Relaxed structures: R-3m BaGeF6(11-20) on F-43m AlAs(110)

4 cells of BaGeF6(11-20) on 5 of AlAs(110), with [0001] along [1-1-2]; the film is strained by −1.7% and −2.6% in the plane and +1.7% along its normal. The learned potential PET-MAD placed the film on the substrate, for up to three pairs of terminations. DFT then relaxed up to 6 Å on each side of the interface, with the rest of the substrate held and the rest of the film rigid, and the same atoms of each slab alone.

The strained slab of R-3m BaGeF6(11-20) alone (20 Ba, 120 F and 20 Ge atoms), relaxed in r2SCAN+rVV10:
160
Lattice="4.0073 5.6672 0 -12.0219 11.3344 0 0 0 30.72" pbc="T T F"
F -0.177 3.437 6.736
F 0.094 6.055 6.654
F -2.18 7.687 6.736
F -7.919 8.887 6.654
F -1.909 10.305 6.653
F -10.194 10.521 6.736
F -4.184 11.938 6.736
F -9.923 13.139 6.653
F 0.08 0.552 7.807
F -1.923 4.802 7.806
F -3.927 9.053 7.806
F -5.93 13.303 7.806
Ge -0.109 4.789 7.877
Ge -2.113 9.04 7.877
Ge -10.127 11.873 7.877
Ge -4.116 13.29 7.878
F 1.703 4.775 8.001
F -6.312 7.609 8.001
F -0.301 9.025 8.001
F -8.315 11.859 8
Ba -4.112 6.202 8.055
Ba 1.899 7.619 8.055
Ba -6.115 10.453 8.055
Ba -8.119 14.703 8.055
F -0.112 6.089 9.15
F -2.117 10.341 9.149
F -10.131 13.174 9.15
F -0.24 3.582 9.233
F -2.244 7.832 9.232
F -8.127 8.923 9.15
F -10.259 10.666 9.233
F -4.248 12.083 9.233
F -1.03 1.077 10.409
F 2.892 4.183 10.442
F -3.033 5.327 10.408
F -5.123 7.016 10.442
F 0.888 8.433 10.442
F -5.037 9.579 10.409
F -7.127 11.267 10.442
F -7.04 13.828 10.409
Ba 0.894 2.652 11.634
F 1.115 5.455 11.632
Ba -1.11 6.902 11.634
F -6.9 8.289 11.632
Ba -9.125 9.736 11.634
F -0.889 9.706 11.632
Ba -3.114 11.152 11.634
F -8.903 12.539 11.631
Ge -3.104 4.063 11.69
F -1.314 4.101 11.71
Ge 2.907 5.479 11.69
Ge -5.108 8.313 11.689
F -3.318 8.352 11.711
F -11.332 11.185 11.71
Ge -7.111 12.563 11.69
F -5.321 12.602 11.71
F -1.067 1.092 12.943
F 2.826 4.199 12.94
F -3.071 5.343 12.943
F -5.188 7.033 12.94
F 0.823 8.45 12.94
F -5.074 9.593 12.943
F -7.192 11.283 12.94
F -7.078 13.843 12.943
F -0.187 3.495 14.102
F -0.07 6.054 14.105
F -2.191 7.745 14.102
F -8.085 8.887 14.105
F -2.074 10.304 14.105
F -10.205 10.579 14.102
F -4.194 11.996 14.102
F -10.088 13.138 14.105
F 0.09 0.465 15.374
F -1.913 4.715 15.374
Ge -0.127 4.773 15.371
F 1.66 4.835 15.367
Ba -4.137 6.191 15.37
Ba 1.874 7.608 15.37
F -6.355 7.669 15.367
F -3.917 8.966 15.374
Ge -2.13 9.024 15.371
F -0.344 9.085 15.367
Ba -6.14 10.441 15.37
Ge -10.145 11.857 15.371
F -8.358 11.919 15.367
F -5.921 13.216 15.374
Ge -4.134 13.274 15.371
Ba -8.144 14.692 15.37
F -0.179 3.491 16.636
F -0.065 6.051 16.64
F -2.183 7.741 16.636
F -8.08 8.884 16.64
F -2.069 10.301 16.64
F -10.197 10.575 16.636
F -4.186 11.992 16.636
F -10.084 13.135 16.64
F -1.072 1.095 17.802
F 2.818 4.203 17.799
F -3.075 5.346 17.802
F -5.196 7.037 17.799
F 0.815 8.454 17.799
F -5.079 9.596 17.802
F -7.2 11.287 17.799
F -7.083 13.846 17.802
F -1.329 4.1 19.05
F -3.332 8.35 19.05
F -11.347 11.184 19.05
F -5.336 12.6 19.05
Ba 0.879 2.65 19.118
Ge -3.12 4.064 19.053
F 1.098 5.453 19.097
Ge 2.891 5.481 19.053
Ba -1.124 6.9 19.118
F -6.916 8.286 19.097
Ge -5.123 8.314 19.053
Ba -9.139 9.734 19.118
F -0.905 9.703 19.097
Ba -3.128 11.151 19.118
F -8.92 12.537 19.097
Ge -7.127 12.565 19.053
F -1.051 1.085 20.327
F 2.86 4.189 20.308
F -3.055 5.335 20.327
F -5.155 7.023 20.308
F 0.856 8.44 20.308
F -5.059 9.585 20.327
F -7.159 11.273 20.308
F -7.062 13.836 20.327
F -0.218 3.55 21.551
F -0.085 6.06 21.593
F -2.222 7.801 21.551
F -8.1 8.893 21.593
F -2.089 10.31 21.593
F -10.237 10.634 21.551
F -4.226 12.051 21.551
F -10.104 13.144 21.593
Ba -4.127 6.196 22.706
Ba 1.884 7.613 22.706
Ba -6.131 10.447 22.706
Ba -8.135 14.697 22.706
F 1.693 4.765 22.816
F -6.322 7.598 22.816
F -0.311 9.015 22.816
F -8.325 11.849 22.816
F 0.069 0.546 22.905
F -1.935 4.796 22.905
Ge -0.121 4.782 22.887
F -3.939 9.047 22.905
Ge -2.124 9.033 22.887
Ge -10.139 11.866 22.887
F -5.942 13.297 22.905
Ge -4.128 13.283 22.887
F -0.225 3.453 24.055
F 0.047 6.067 24.097
F -2.228 7.704 24.055
F -7.968 8.901 24.097
F -1.957 10.317 24.097
F -10.243 10.537 24.055
F -4.232 11.954 24.055
F -9.971 13.151 24.097
